Relaxed crystal structures

Pb2OF2 (Ibam), relaxed in r2SCAN+rVV10:
{"group": "Ibam", "cell": {"a": 6.375, "b": 10.233, "c": 5.646}, "sites": [["Pb", "8j", 0.2238, 0.1086, 0], ["O", "4a", 0, 0, 0.25], ["F", "8j", 0.144, 0.4028, 0]]}

Pb2OF2 (C2/c), relaxed in r2SCAN+rVV10:
{"group": "I2/a", "cell": {"a": 5.992, "b": 6.342, "c": 9.56, "beta": 81.72}, "sites": [["Pb", "8f", -0.0036, 0.2208, 0.1151], ["O", "4e", 0.25, -0.0159, 0], ["F", "8f", 0.1011, 0.1334, 0.3933]]}

Ge2OCl2 (C2/m), relaxed in r2SCAN+rVV10:
{"group": "C2/m", "cell": {"a": 9.957, "b": 9.183, "c": 5.541, "beta": 109.99}, "sites": [["Ge", "4g", 0, 0.1621, 0], ["Ge", "4i", 0.2703, 0, 0.4994], ["O", "4i", 0.1052, 0, 0.1953], ["Cl", "8j", 0.1758, 0.1815, 0.7039]]}

B2OS2 (C2/c), relaxed in r2SCAN+rVV10:
{"group": "C2/c", "cell": {"a": 8.819, "b": 5.823, "c": 8.975, "beta": 128.79}, "sites": [["B", "8f", 0.0022, 0.077, 0.1146], ["O", "4e", 0, 0.1757, 0.25], ["S", "8f", -0.0283, 0.2279, -0.0816]]}

Pb2OBr2 (Ibam), relaxed in r2SCAN+rVV10:
{"group": "Ibam", "cell": {"a": 7.378, "b": 12.125, "c": 6.156}, "sites": [["Pb", "8j", 0.1861, 0.091, 0], ["O", "4a", 0, 0, 0.25], ["Br", "8j", 0.155, 0.3665, 0]]}
